Relaxed structures from a DFT study of interstitial H near the interface of SiO2 on Si0.75Ge0.25(110) strained to Si

They can include metastable forms and reference structures, such as a clean host or a free molecule. Learned potentials proposed many of the starting structures, and made any amorphous part.

A periodic cell (Ge24H7O73Si128, charge +1), relaxed in r2SCAN:
232
Lattice="10.8886 0 0 0 11.5491 0 -0.1192 0.8476 31.2664" pbc="T T T"
Si 1.497 4.104 0.541
Si 1.479 0.327 0.612
Si 7.956 2.163 0.648
Si 2.865 6.031 0.714
Si 7.949 6.13 0.745
Si 1.485 7.896 0.692
Si 2.726 9.892 0.708
Si 2.887 2.213 0.765
Si 6.703 4.148 0.796
Si 6.692 8.09 0.848
Si 8.067 9.983 0.838
Si 6.611 0.249 0.869
Si 0.011 0.316 2.512
Si 9.499 2.213 2.475
Si 0.028 4.122 2.462
Si 9.527 6.039 2.512
Ge 0.021 7.981 2.591
Si 9.536 9.946 2.645
Si 4.04 6.049 2.73
Si 3.979 9.923 2.702
Si 5.334 0.267 2.795
Si 4.041 2.205 2.779
Ge 5.43 4.138 2.799
Ge 5.383 8.01 2.805
Si 1.245 0.288 4.549
Si 8.165 2.2 4.482
Si 1.285 4.172 4.503
Si 8.193 6.057 4.52
Si 6.779 0.304 4.627
Si 2.671 6.055 4.617
Si 1.305 7.956 4.629
Ge 2.645 9.915 4.649
Ge 8.181 9.921 4.622
Ge 2.622 2.219 4.652
Si 6.861 4.134 4.665
Si 6.823 7.963 4.678
Si 10.856 0.257 6.517
Ge 9.468 2.177 6.494
Ge -0.022 4.159 6.506
Si 4.08 6.052 6.519
Si 9.499 6.098 6.486
Si 5.455 0.269 6.571
Ge 4.075 2.219 6.603
Si 5.468 4.154 6.561
Si 5.43 7.982 6.578
Si 10.862 7.99 6.564
Si 4.081 9.91 6.575
Si 9.514 9.903 6.593
Ge 8.12 6.07 8.439
Ge 1.344 0.275 8.482
Si 6.788 0.274 8.501
Si 2.698 2.229 8.542
Si 8.122 2.197 8.478
Si 1.333 4.115 8.491
Si 6.773 4.11 8.5
Ge 2.714 6.058 8.486
Si 1.336 8.004 8.49
Si 6.748 8.015 8.531
Si 2.735 9.883 8.512
Si 8.144 9.908 8.508
Si 9.486 2.194 10.403
Si -0.016 4.092 10.419
Si 4.074 6.091 10.441
Ge 9.54 6.068 10.414
Si 0.013 8.025 10.443
Si 9.51 9.906 10.425
Si -0.038 11.826 10.447
Si 4.009 2.208 10.475
Ge 5.413 4.131 10.466
Si 5.426 7.993 10.484
Si 4.033 9.869 10.48
Ge 5.402 11.821 10.456
Si 8.129 2.196 12.33
Si 2.675 2.193 12.404
Si 1.315 4.106 12.361
Si 6.779 4.099 12.421
Ge 2.672 6.069 12.362
Ge 8.129 6.058 12.398
Si 1.304 8.024 12.418
Si 6.741 7.998 12.439
Si 2.702 9.905 12.427
Ge 8.157 9.904 12.396
Si 1.34 11.811 12.368
Si 6.772 11.839 12.411
Si 4.052 2.175 14.314
Ge 9.514 2.22 14.262
Si 5.42 4.076 14.339
Si 0.002 4.155 14.306
Ge 4.096 6.069 14.34
Si 9.525 6.067 14.322
Si 5.413 11.829 14.333
Si -0.034 7.985 14.365
Si 5.42 8.037 14.396
Si 4.027 9.924 14.398
Si 9.481 9.87 14.384
Ge 0.01 11.786 14.357
Si 1.449 4.101 16.163
Ge 8.073 6.057 16.213
Si 2.77 2.17 16.271
Ge 8.194 2.195 16.28
Si 6.735 4.093 16.276
Si 2.72 6.037 16.271
Si 8.073 9.913 16.269
Si 6.746 11.83 16.268
Si 1.346 11.851 16.346
Ge 1.302 7.976 16.372
Si 6.688 8.023 16.387
Si 2.704 9.927 16.386
Si 0.183 4.196 18.082
Si 9.511 5.941 18.072
Si 4.102 2.184 18.226
Si 9.66 2.326 18.189
Si 5.433 4.112 18.244
Si 4.027 5.994 18.208
Si 9.404 9.97 18.18
Si 5.441 11.802 18.227
Si 10.661 7.977 18.26
Si -0.042 11.812 18.273
Si 5.281 7.949 18.356
Si 3.992 9.975 18.392
H 3.175 2.176 19.399
O 8.615 2.748 19.396
O 8.599 5.503 19.383
O 1.041 4.34 19.501
O 6.431 11.745 19.548
O 6.375 4.112 19.607
O 3.095 6.001 19.567
O 8.517 10.101 19.571
O 0.845 11.582 19.646
O 6.11 7.682 19.779
O 3.109 10.252 19.775
Si 7.954 4.124 19.946
Si 1.909 5.344 20.436
Si 0.27 7.921 20.541
Si 7.418 10.864 20.47
Si 1.76 10.642 20.596
O 1.009 6.55 21.028
O 1.049 9.259 21.047
H 9.831 7.947 21.185
Si 6.112 8.191 21.305
O 6.633 9.723 21.313
O 8.253 4.11 21.51
O 8.089 11.884 21.53
O 2.515 4.515 21.674
O 4.633 8.197 21.987
O 1.955 11.454 21.976
O 7.003 7.213 22.265
O 3.116 2.104 22.599
O 4.97 3.986 22.59
Si 3.373 3.696 22.739
Si 7.71 0.829 23.02
O 6.618 2.009 23.029
Si 8.732 4.591 22.951
O 9.2 6.151 23.01
Si 2.105 0.983 23.168
O 9.981 3.716 23.459
Si 8.115 7.276 23.451
Si 6.097 3.414 23.618
Si 4.459 8.326 23.591
O 8.436 8.869 23.641
O 0.726 1.683 23.658
O 9.052 1.263 23.786
O 7.033 11.164 23.817
O 7.388 4.367 23.852
O 3.229 9.286 23.966
H 0.386 9.646 24.137
Si 10.224 2.288 24.181
O 4.129 6.859 24.215
O 5.835 8.908 24.235
O 2.944 4.065 24.27
Si 7.241 9.697 24.406
O 2.691 11.764 24.474
O 7.813 6.851 25.013
O 0.817 9.893 24.958
Si 2.398 10.246 24.97
O 5.347 3.266 25.06
Si 3.898 3.8 25.559
Si 3.616 6.692 25.744
O 10.13 2.536 25.794
O 2.014 6.95 25.844
O 7.601 9.877 25.977
O 10.272 7.147 26.117
Si 8.802 6.471 26.23
O 9.041 4.88 26.336
O 4.016 5.232 26.321
O 3.241 2.691 26.519
O 2.865 10.025 26.512
H 6.744 12.229 26.545
O 4.375 7.837 26.59
Si 9.463 3.443 26.949
Si 0.8 7.048 26.895
Si 6.791 10.844 27.008
O 5.313 10.265 27.196
Si 4.069 9.269 27.276
O 8.126 2.811 27.634
O 8.085 7.044 27.582
O 1.379 1.294 27.809
Si 2.643 2.29 27.948
O 0.864 5.778 27.879
O 0.987 8.313 27.878
O 10.466 3.599 28.215
O 7.488 10.767 28.473
O 9.875 11.94 28.517
O 2.16 3.635 28.721
O 3.753 1.516 28.845
Si 0.787 4.483 28.816
O 3.839 8.882 28.842
Si 7.359 6.534 28.9
O 9.659 9.321 28.897
Si 7.482 3.342 29.016
O 7.485 4.965 29.035
Si 0.539 12.104 28.964
O 5.937 2.908 29.096
O 5.885 7.111 29.093
Si 0.395 9.151 29.096
Si 8.931 10.777 29.137
O 1.11 10.594 29.156
Si 4.805 2.104 29.919
H 8.905 7.904 29.928
Si 4.737 7.998 29.856
O 8.348 7.131 30.2
O 8.331 2.864 30.32
O 0.625 1.317 30.391
O 0.539 4.9 30.364
O 0.526 8.454 30.546
O 3.778 6.994 30.678
O 8.859 10.954 30.733
O 5.532 0.944 30.778
O 5.542 9.005 30.828
H 3.557 10.748 30.838
O 4 3.086 30.919
H 5.598 5.077 30.961

A periodic cell (Ge24H7O73Si128, charge -1), relaxed in r2SCAN:
232
Lattice="10.8886 0 0 0 11.5491 0 -0.1192 0.8476 31.2664" pbc="T T T"
H 9.614 5.316 0.118
Si 8.287 5.979 0.447
Si 1.515 0.313 0.645
Si 7.939 2.153 0.642
Si 1.467 4.086 0.597
Si 2.816 6.025 0.711
Si 1.421 7.885 0.692
Si 2.724 9.851 0.739
Si 6.652 0.197 0.845
Si 2.898 2.214 0.811
Si 6.808 4.19 0.835
Si 6.838 7.869 0.764
Si 8.051 9.879 0.785
Si 0 0.285 2.513
Si 9.504 2.195 2.467
Si 10.866 4.146 2.506
Si 9.397 6.012 2.607
Ge 10.854 7.909 2.614
Si 9.523 9.907 2.613
Si 4.053 6.045 2.708
Ge 5.48 7.954 2.726
Si 4.042 9.864 2.693
Si 5.366 0.236 2.778
Si 4.1 2.196 2.792
Ge 5.468 4.146 2.781
Si 1.268 0.256 4.53
Si 8.16 2.192 4.471
Si 1.295 4.149 4.493
Si 6.79 0.284 4.623
Ge 2.638 2.197 4.639
Si 2.679 6.04 4.597
Si 8.207 6.052 4.631
Si 1.308 7.939 4.611
Ge 2.675 9.881 4.631
Ge 8.182 9.894 4.605
Si 6.862 4.134 4.684
Si 6.817 7.938 4.683
Si -0.021 0.237 6.498
Ge 9.48 2.163 6.477
Ge -0.006 4.145 6.506
Si 4.082 6.037 6.506
Si 5.462 0.251 6.566
Ge 4.076 2.196 6.602
Si 5.466 4.133 6.565
Si 9.511 6.083 6.554
Si -0.012 7.975 6.563
Si 5.428 7.971 6.575
Si 4.082 9.896 6.577
Si 9.521 9.883 6.576
Ge 1.342 0.263 8.475
Si 6.798 0.26 8.491
Si 2.702 2.212 8.542
Si 8.135 2.184 8.464
Si 1.338 4.099 8.492
Si 6.778 4.094 8.499
Ge 2.718 6.045 8.475
Ge 8.129 6.055 8.482
Si 1.343 7.994 8.49
Si 6.753 8 8.527
Si 2.738 9.874 8.512
Si 8.153 9.892 8.496
Si 9.488 2.184 10.394
Si -0.011 4.082 10.42
Si 4.079 6.08 10.429
Ge 9.543 6.058 10.444
Si 0.018 8.015 10.443
Si 9.512 9.895 10.418
Si -0.037 11.816 10.44
Ge 5.41 11.811 10.446
Si 4.012 2.195 10.474
Ge 5.417 4.118 10.463
Si 5.431 7.984 10.479
Si 4.037 9.861 10.476
Si 8.129 2.191 12.318
Si 2.677 2.184 12.402
Si 1.318 4.099 12.36
Si 6.777 4.091 12.421
Ge 8.131 6.05 12.417
Ge 2.676 6.062 12.351
Si 1.307 8.018 12.416
Si 6.74 7.99 12.439
Si 2.706 9.899 12.422
Ge 8.159 9.896 12.389
Si 1.341 11.803 12.361
Si 6.773 11.832 12.403
Ge 9.515 2.217 14.245
Si 4.05 2.169 14.313
Si 5.419 4.071 14.338
Si 0.003 4.151 14.303
Ge 4.093 6.065 14.332
Si 9.523 6.062 14.335
Ge 0.009 11.781 14.347
Si 5.415 11.825 14.323
Si -0.034 7.98 14.362
Si 5.42 8.033 14.394
Si 4.026 9.92 14.393
Si 9.48 9.865 14.379
Si 1.445 4.098 16.162
Ge 8.069 6.054 16.223
Si 2.767 2.168 16.268
Ge 8.197 2.195 16.26
Si 6.731 4.09 16.276
Si 2.716 6.034 16.262
Si 8.072 9.91 16.265
Si 1.34 11.85 16.338
Si 6.75 11.83 16.253
Ge 1.297 7.974 16.371
Si 6.683 8.022 16.387
Si 2.7 9.928 16.377
Si 0.179 4.194 18.081
Si 9.505 5.937 18.079
Si 4.099 2.185 18.22
Si 9.656 2.322 18.169
Si 5.427 4.115 18.243
Si 4.017 5.998 18.198
Si 9.397 9.97 18.178
Si 5.446 11.809 18.206
Si 5.266 7.958 18.347
Si 10.653 7.975 18.259
Si -0.044 11.81 18.264
Si 3.991 9.988 18.374
H 3.181 2.165 19.399
O 8.589 2.738 19.357
O 8.599 5.494 19.393
O 1.037 4.338 19.501
O 6.432 11.756 19.527
O 6.366 4.118 19.609
O 3.078 6.013 19.552
O 8.51 10.107 19.569
O 0.845 11.587 19.635
O 6.068 7.692 19.782
O 3.125 10.288 19.76
Si 7.948 4.11 19.939
Si 1.901 5.353 20.431
Si 0.27 7.936 20.536
Si 7.408 10.876 20.463
Si 1.771 10.656 20.587
O 0.992 6.554 21.016
O 1.084 9.257 21.007
H 9.837 7.988 21.187
Si 6.079 8.209 21.309
O 6.606 9.74 21.291
O 8.271 4.056 21.495
O 8.073 11.904 21.515
O 2.517 4.541 21.67
O 4.61 8.223 22.005
O 1.966 11.47 21.956
O 6.988 7.223 22.233
O 3.092 2.121 22.557
O 4.964 3.99 22.573
Si 3.367 3.705 22.732
Si 8.739 4.589 22.928
O 9.194 6.152 22.914
Si 7.695 0.835 23.015
O 6.591 2.006 23.029
Si 2.092 0.999 23.153
Si 8.122 7.276 23.404
O 9.988 3.73 23.456
O 0.711 1.694 23.637
Si 6.091 3.424 23.608
Si 4.438 8.342 23.617
O 8.427 8.87 23.607
O 9.033 1.288 23.77
O 7.388 4.372 23.815
O 7.024 11.152 23.78
O 3.225 9.317 24.005
Si 10.215 2.297 24.186
O 4.072 6.872 24.21
O 5.837 8.897 24.235
O 2.937 4.057 24.26
Si 7.242 9.693 24.397
O 2.714 11.815 24.458
O 0.805 10.131 24.827
O 7.841 6.818 24.939
H 0.363 9.292 24.969
Si 2.405 10.313 24.989
O 5.348 3.308 25.051
Si 3.889 3.812 25.56
Si 3.546 6.705 25.743
O 10.117 2.538 25.789
O 1.935 6.932 25.831
O 7.617 9.901 25.953
Si 8.756 6.476 26.234
O 10.229 7.193 26.166
O 9.078 4.891 26.316
O 3.965 5.248 26.31
O 3.268 2.675 26.503
O 2.872 10.092 26.526
H 6.67 12.22 26.46
O 4.282 7.87 26.564
Si 0.762 7.045 26.944
Si 9.458 3.452 26.96
Si 6.788 10.861 26.989
O 5.336 10.223 27.191
Si 4.047 9.289 27.305
O 7.901 7.041 27.461
O 8.117 2.826 27.627
O 1.387 1.321 27.799
Si 2.66 2.297 27.943
O 0.829 5.788 27.926
O 1.031 8.33 27.872
O 10.482 3.587 28.206
O 7.508 10.884 28.431
O 9.887 12.046 28.569
O 2.187 3.666 28.669
O 9.719 9.447 28.683
O 3.757 1.521 28.845
Si 0.792 4.467 28.835
O 7.436 4.994 28.935
Si 7.243 6.592 28.864
O 5.669 6.994 28.912
O 3.814 8.913 28.862
Si 7.458 3.394 29.006
Si 0.561 12.138 28.979
O 5.925 2.903 29.092
Si 0.385 9.198 29.062
O 1.141 10.63 29.134
Si 8.957 10.817 29.099
Si 4.692 7.92 29.82
Si 4.801 2.112 29.933
O 8.018 7.309 30.06
O 8.313 2.91 30.306
O 0.703 1.343 30.406
O 0.576 4.818 30.39
O 0.492 8.522 30.521
O 3.664 6.967 30.633
O 8.881 10.9 30.702
O 5.512 0.942 30.788
O 5.571 8.823 30.825
O 3.971 3.089 30.918
H 3.548 10.684 30.862
H 5.669 5.059 31.017

A periodic cell (Ge24H7O73Si128, charge -1), relaxed in r2SCAN:
232
Lattice="10.8886 0 0 0 11.5491 0 -0.1192 0.8476 31.2664" pbc="T T T"
Si 1.513 0.304 0.597
Si 7.952 2.158 0.616
Si 1.535 4.108 0.553
Si 7.99 6.079 0.632
Si 2.891 6.043 0.681
Si 1.483 7.9 0.676
Si 2.753 9.874 0.718
Si 6.644 0.214 0.827
Si 2.903 2.212 0.753
Si 6.706 4.136 0.831
Si 8.086 9.925 0.796
Si 6.728 8.028 0.856
Si 9.521 2.209 2.446
Si 0.033 0.308 2.5
Si 0.055 4.124 2.472
Si 9.522 6.021 2.467
Ge 0.03 7.955 2.586
Si 9.559 9.934 2.613
Si 4.052 6.046 2.714
Si 4.015 9.902 2.701
Si 5.371 0.246 2.774
Si 4.044 2.164 2.779
Ge 5.411 4.107 2.8
Ge 5.413 7.989 2.806
Si 1.252 0.272 4.544
Si 8.18 2.194 4.455
Si 1.299 4.157 4.506
Si 8.216 6.04 4.489
Si 6.802 0.29 4.611
Ge 2.631 2.198 4.649
Si 6.867 4.124 4.649
Si 2.683 6.045 4.602
Si 1.315 7.944 4.617
Ge 2.659 9.904 4.636
Ge 8.203 9.907 4.596
Si 6.847 7.947 4.674
Si 10.862 0.246 6.509
Ge 9.477 2.171 6.476
Ge -0.007 4.15 6.505
Si 5.483 4.143 6.55
Si 4.094 6.043 6.502
Si 9.507 6.085 6.465
Si 5.471 0.259 6.554
Ge 4.088 2.207 6.593
Si -0.015 7.978 6.553
Si 5.448 7.973 6.569
Si 4.093 9.9 6.562
Si 9.524 9.89 6.578
Ge 8.132 6.062 8.422
Ge 1.353 0.268 8.471
Si 6.8 0.266 8.485
Si 2.712 2.221 8.533
Si 8.135 2.19 8.464
Si 1.343 4.107 8.488
Si 6.782 4.102 8.49
Ge 2.728 6.05 8.472
Si 1.346 7.995 8.48
Si 6.756 8.006 8.525
Si 2.746 9.874 8.499
Si 8.155 9.898 8.495
Si 9.494 2.188 10.394
Si -0.006 4.087 10.415
Si 4.081 6.085 10.432
Ge 9.547 6.063 10.401
Si 0.024 8.019 10.434
Si 9.519 9.9 10.414
Si -0.028 11.82 10.437
Ge 5.412 11.815 10.439
Si 4.017 2.202 10.467
Ge 5.423 4.125 10.456
Si 5.435 7.987 10.479
Si 4.04 9.863 10.469
Si 8.137 2.193 12.323
Si 2.682 2.189 12.396
Si 1.32 4.103 12.359
Si 6.784 4.095 12.412
Ge 2.681 6.065 12.356
Ge 8.139 6.053 12.389
Si 1.31 8.019 12.412
Si 6.747 7.992 12.436
Si 2.711 9.9 12.418
Ge 8.165 9.899 12.386
Si 1.346 11.806 12.36
Si 6.778 11.835 12.396
Si 4.057 2.174 14.304
Ge 9.521 2.218 14.258
Si 5.427 4.075 14.33
Si 0.009 4.154 14.305
Ge 4.098 6.067 14.34
Si 9.527 6.063 14.318
Ge 0.016 11.781 14.349
Si 5.418 11.826 14.314
Si -0.029 7.979 14.359
Si 5.428 8.033 14.396
Si 4.031 9.918 14.39
Si 9.485 9.865 14.378
Si 1.45 4.102 16.167
Ge 8.081 6.053 16.215
Si 6.755 11.828 16.242
Si 2.772 2.171 16.258
Ge 8.203 2.194 16.279
Si 6.739 4.09 16.267
Si 2.725 6.037 16.276
Si 8.079 9.909 16.266
Si 1.353 11.849 16.336
Ge 1.296 7.971 16.372
Si 6.691 8.017 16.392
Si 2.706 9.918 16.377
Si 0.19 4.198 18.092
Si 9.511 5.938 18.083
Si 4.103 2.177 18.207
Si 9.665 2.329 18.195
Si 5.433 4.104 18.23
Si 4.029 5.988 18.218
Si 9.414 9.981 18.175
Si 5.439 11.794 18.185
Si 10.658 7.978 18.267
Si -0.027 11.817 18.266
Si 5.293 7.94 18.371
Si 4 9.967 18.376
H 3.183 2.162 19.384
O 8.627 2.752 19.406
O 8.598 5.495 19.389
O 1.048 4.338 19.509
O 6.427 11.735 19.497
O 6.375 4.098 19.587
O 3.107 5.977 19.581
O 8.541 10.143 19.568
O 0.863 11.589 19.631
O 6.125 7.675 19.787
O 3.132 10.28 19.752
Si 7.946 4.12 19.961
Si 1.913 5.339 20.459
Si 0.282 7.937 20.549
Si 7.414 10.887 20.452
Si 1.787 10.66 20.591
O 1.011 6.558 21.016
O 1.091 9.264 21.008
H 9.848 7.979 21.199
Si 6.127 8.2 21.318
O 6.654 9.73 21.281
O 8.197 4.112 21.526
O 8.021 11.954 21.492
O 2.495 4.523 21.707
O 2.002 11.483 21.948
O 4.636 8.25 21.961
O 7.002 7.229 22.289
O 3.108 2.124 22.624
O 4.936 4.019 22.64
Si 3.343 3.715 22.802
Si 7.667 0.859 23.006
Si 8.692 4.596 22.972
O 9.177 6.149 22.983
O 6.568 2.031 23.073
Si 2.089 0.995 23.17
O 9.951 3.716 23.432
Si 8.127 7.286 23.486
O 0.695 1.698 23.588
Si 4.468 8.375 23.574
O 8.446 8.884 23.629
O 9.034 1.266 23.716
Si 6.047 3.433 23.683
O 7.017 11.168 23.773
O 7.35 4.382 23.877
O 3.258 9.35 23.956
Si 10.198 2.283 24.151
O 4.147 6.903 24.166
O 5.86 8.924 24.202
O 2.891 4.077 24.319
Si 7.257 9.718 24.397
O 2.648 11.793 24.49
O 0.797 10.022 24.798
H 0.413 9.155 24.949
O 7.896 6.872 25.047
Si 2.385 10.265 24.977
O 5.274 3.276 25.107
Si 3.838 3.864 25.638
O 10.078 2.485 25.746
Si 3.645 6.782 25.711
O 2.062 7.151 25.758
O 7.609 9.917 25.958
O 10.362 7.085 26.148
O 9.053 4.844 26.292
O 4.047 5.333 26.285
Si 8.864 6.448 26.297
H 6.811 0.729 26.525
O 4.452 7.915 26.532
O 2.848 10.013 26.512
O 3.164 2.856 26.672
Si 9.464 3.406 26.935
Si 0.918 6.924 26.9
Si 6.806 10.895 26.993
O 5.297 10.375 27.119
Si 4.104 9.317 27.26
O 1.325 5.522 27.549
O 8.103 2.792 27.599
O 8.128 7.038 27.607
O 1.377 1.299 27.826
O 1.041 8.108 28.002
Si 2.514 2.43 28.097
O 10.512 3.482 28.133
O 7.479 10.775 28.458
O 9.86 11.948 28.53
H 10.286 5.727 28.74
O 9.698 9.342 28.701
Si 0.545 4.698 28.797
O 3.922 8.92 28.822
O 3.665 1.593 28.921
O 7.393 4.955 28.945
Si 0.539 12.061 28.941
Si 7.466 3.356 28.973
O 1.955 3.645 28.966
Si 7.461 6.553 28.984
O 5.939 2.85 29.079
O 5.947 7.148 29.08
Si 0.371 9.096 29.064
O 1.118 10.54 29.056
Si 8.948 10.727 29.084
Si 4.8 8.003 29.835
Si 4.797 2.108 29.931
O 8.321 2.9 30.294
O 8.317 7.014 30.297
O 0.61 1.194 30.418
O 0.521 4.95 30.473
O 3.798 7.019 30.649
O 0.463 8.535 30.581
O 8.875 10.83 30.694
O 5.517 0.919 30.776
H 3.583 10.723 30.848
O 5.545 9.004 30.868
O 4.083 3.102 30.995
H 5.61 5.062 30.987

A periodic cell (Ge24H7O73Si128, charge -1), relaxed in r2SCAN:
232
Lattice="10.8886 0 0 0 11.5491 0 -0.1192 0.8476 31.2664" pbc="T T T"
Si 1.536 4.143 0.509
Si 1.483 0.329 0.623
Si 7.922 2.181 0.635
Si 2.944 6.063 0.625
Si 7.944 6.127 0.692
Si 1.494 7.895 0.671
Si 2.725 9.895 0.718
Si 2.888 2.217 0.757
Si 6.678 4.163 0.821
Si 8.072 9.94 0.829
Si 6.637 0.227 0.863
Si 6.689 8.068 0.922
Si 0.028 4.153 2.438
Si 0.002 0.327 2.516
Si 9.497 2.23 2.45
Si 9.478 6.041 2.509
Ge 0.025 7.952 2.584
Si 9.558 9.938 2.623
Si 4.04 6.056 2.707
Si 3.977 9.927 2.715
Si 5.34 0.266 2.786
Si 4.038 2.202 2.781
Ge 5.417 4.132 2.81
Ge 5.373 8.019 2.854
Si 8.163 2.213 4.464
Si 1.279 4.176 4.482
Si 8.197 6.056 4.53
Si 1.229 0.294 4.553
Si 6.785 0.307 4.614
Ge 2.61 2.218 4.643
Si 2.667 6.058 4.593
Si 1.298 7.956 4.622
Ge 2.628 9.924 4.649
Ge 8.185 9.918 4.599
Si 6.851 4.14 4.671
Si 6.823 7.961 4.703
Si 10.84 0.262 6.517
Ge 9.457 2.185 6.483
Ge -0.025 4.163 6.492
Si 4.075 6.054 6.5
Si 9.49 6.1 6.491
Si 5.454 0.272 6.558
Ge 4.068 2.22 6.591
Si 5.463 4.155 6.562
Si 5.426 7.986 6.588
Si 10.856 7.992 6.559
Si 4.074 9.915 6.568
Si 9.505 9.904 6.582
Ge 8.113 6.073 8.441
Ge 1.334 0.279 8.476
Si 6.781 0.277 8.49
Si 2.694 2.231 8.532
Si 8.115 2.203 8.467
Si 1.326 4.117 8.478
Si 6.762 4.114 8.501
Ge 2.708 6.061 8.469
Si 1.329 8.007 8.483
Si 6.738 8.017 8.539
Si 2.729 9.887 8.505
Si 8.136 9.909 8.5
Si 9.476 2.197 10.392
Si -0.023 4.095 10.409
Si 4.062 6.095 10.43
Ge 9.531 6.071 10.412
Si 0.006 8.028 10.437
Si 9.501 9.909 10.417
Ge 5.393 11.824 10.443
Si 10.842 11.829 10.44
Si 3.998 2.211 10.468
Ge 5.403 4.134 10.463
Si 5.416 7.996 10.486
Si 4.022 9.872 10.474
Si 8.117 2.2 12.316
Si 2.664 2.195 12.397
Si 1.304 4.109 12.353
Si 6.766 4.102 12.417
Ge 2.663 6.072 12.353
Ge 8.122 6.06 12.396
Si 1.292 8.027 12.414
Si 6.73 7.999 12.439
Si 2.693 9.907 12.422
Ge 8.148 9.906 12.389
Si 1.329 11.812 12.363
Si 6.76 11.841 12.399
Ge 9.505 2.223 14.243
Si 4.04 2.177 14.306
Si 5.409 4.078 14.334
Si -0.01 4.158 14.297
Ge 4.081 6.072 14.335
Si 9.511 6.07 14.323
Ge -0.002 11.787 14.35
Si 5.402 11.831 14.319
Si -0.045 7.987 14.361
Si 5.409 8.039 14.394
Si 4.014 9.925 14.394
Si 9.467 9.871 14.38
Si 1.432 4.102 16.156
Ge 8.059 6.057 16.216
Si 6.739 11.832 16.248
Si 2.756 2.173 16.261
Ge 8.188 2.195 16.259
Si 6.723 4.092 16.269
Si 2.702 6.038 16.266
Si 8.063 9.913 16.269
Si 1.333 11.853 16.339
Ge 1.282 7.978 16.372
Si 6.671 8.024 16.386
Si 2.69 9.93 16.383
Si 0.169 4.19 18.078
Si 9.492 5.932 18.079
Si 4.088 2.187 18.212
Si 9.649 2.317 18.17
Si 5.418 4.114 18.233
Si 4.008 5.994 18.202
Si 9.392 9.972 18.183
Si 5.437 11.811 18.203
Si 5.255 7.957 18.348
Si 10.64 7.97 18.263
Si -0.045 11.808 18.271
Si 3.983 9.991 18.383
H 3.168 2.17 19.389
O 8.578 2.733 19.351
O 8.585 5.483 19.388
O 1.032 4.329 19.493
O 6.432 11.765 19.513
O 6.353 4.109 19.597
O 3.082 5.985 19.563
O 8.515 10.128 19.575
O 0.841 11.582 19.642
O 6.078 7.69 19.764
O 3.124 10.3 19.769
Si 7.932 4.101 19.942
Si 1.898 5.329 20.439
Si 0.271 7.921 20.539
Si 7.402 10.889 20.464
Si 1.765 10.652 20.601
O 0.993 6.539 21.013
O 1.089 9.241 20.996
H 9.837 7.977 21.188
Si 6.098 8.201 21.297
O 6.596 9.743 21.268
O 8.238 4.037 21.496
O 8.048 11.925 21.518
O 2.496 4.501 21.674
O 4.633 8.197 21.998
O 1.943 11.45 21.98
O 7.029 7.219 22.195
O 3.072 2.087 22.59
O 4.937 3.965 22.591
Si 3.341 3.673 22.752
Si 8.718 4.572 22.929
O 9.208 6.122 22.878
Si 7.677 0.826 23.032
O 6.575 1.998 23.074
Si 2.071 0.967 23.193
O 9.96 3.694 23.442
Si 8.163 7.272 23.373
O 8.47 8.874 23.541
Si 6.066 3.421 23.637
Si 4.48 8.317 23.615
O 0.693 1.669 23.67
O 9.019 1.256 23.792
O 7.363 4.375 23.817
O 7.006 11.122 23.761
O 3.293 9.318 24.009
Si 10.192 2.28 24.204
O 4.089 6.851 24.202
O 5.895 8.845 24.214
O 2.9 4.032 24.274
Si 7.287 9.666 24.366
O 2.688 11.777 24.496
O 0.835 10.036 24.836
O 7.893 6.844 24.906
H 0.419 9.183 24.979
Si 2.428 10.257 25.014
O 5.313 3.311 25.075
Si 3.849 3.806 25.583
Si 3.558 6.714 25.738
O 10.089 2.553 25.798
O 1.962 7.041 25.805
O 7.703 9.892 25.91
O 10.245 7.192 26.194
O 9.055 4.918 26.287
O 3.906 5.245 26.318
Si 8.736 6.519 26.265
O 3.226 2.681 26.543
H 6.833 12.232 26.453
O 4.369 7.829 26.559
O 2.889 10.007 26.551
Si 0.789 7.024 26.935
Si 6.852 10.849 26.929
Si 9.44 3.499 26.955
O 5.36 10.279 26.997
Si 4.151 9.265 27.269
O 7.764 7.107 27.395
O 8.109 2.875 27.638
O 1.365 1.272 27.812
O 1.022 5.686 27.779
Si 2.634 2.255 27.976
O 1.033 8.247 27.956
O 10.481 3.603 28.194
O 7.475 10.794 28.42
O 9.846 11.983 28.558
H 9.332 6.165 28.703
O 9.683 9.378 28.726
O 2.153 3.576 28.779
Si 0.799 4.475 28.803
O 4.059 8.914 28.838
O 3.744 1.463 28.855
Si 7.443 3.416 29.02
Si 7.846 6.553 28.976
Si 0.518 12.09 28.975
O 5.937 2.824 29.079
O 7.306 4.993 29.078
Si 0.354 9.142 29.094
O 1.098 10.585 29.15
Si 8.918 10.758 29.098
O 6.217 7.235 29.275
Si 4.813 2.054 29.918
Si 4.962 7.998 29.863
O 8.306 2.895 30.321
O 0.579 4.932 30.343
O 0.63 1.304 30.407
O 8.436 7.126 30.46
O 3.871 7.013 30.62
O 0.476 8.511 30.573
O 8.826 10.869 30.703
O 5.529 0.9 30.799
H 3.551 10.769 30.847
O 4.005 3.034 30.925
H 5.529 5.042 31.03
O 5.47 9.077 30.98
